Relaxed structures from a DFT study of gaseous SiEtF2; name: ethyldifluorosilicon

They can include metastable forms and fragments. An ion may have rearranged or come apart. Learned potentials proposed many of the starting structures.

The neutral form of SiEtF2 (2 C, 2 F, 5 H and 1 Si atoms, doublet), relaxed in ωB97X-D3(BJ):
10
pbc="F F F"
Si 1.572 -0.076 0.669
C -0.936 0.228 -0.582
C -0.226 -0.578 0.516
H -0.911 1.298 -0.364
H -1.982 -0.074 -0.667
H -0.461 0.074 -1.553
H -0.26 -1.651 0.306
H -0.704 -0.429 1.489
F 1.63 1.505 0.943
F 2.277 -0.296 -0.757

The cation of SiEtF2 (2 C, 2 F, 5 H and 1 Si atoms, charge +1, singlet), relaxed in ωB97X-D3(BJ):
10
pbc="F F F"
Si 1.319 0.236 0.792
C -0.871 0.082 -0.964
C -0.336 -0.393 0.398
H -0.938 1.169 -1.015
H -1.872 -0.326 -1.099
H -0.248 -0.271 -1.786
H -0.265 -1.486 0.48
H -0.972 -0.077 1.238
F 2.048 1.294 -0.06
F 2.134 -0.228 2.016

The anion of SiEtF2 (2 C, 2 F, 5 H and 1 Si atoms, charge -1, singlet), relaxed in ωB97X-D3(BJ):
10
pbc="F F F"
Si 1.677 -0.155 0.792
C -0.905 0.223 -0.573
C -0.203 -0.578 0.527
H -0.85 1.294 -0.358
H -1.965 -0.042 -0.696
H -0.406 0.066 -1.535
H -0.265 -1.656 0.317
H -0.708 -0.429 1.493
F 1.492 1.525 0.867
F 2.132 -0.25 -0.834
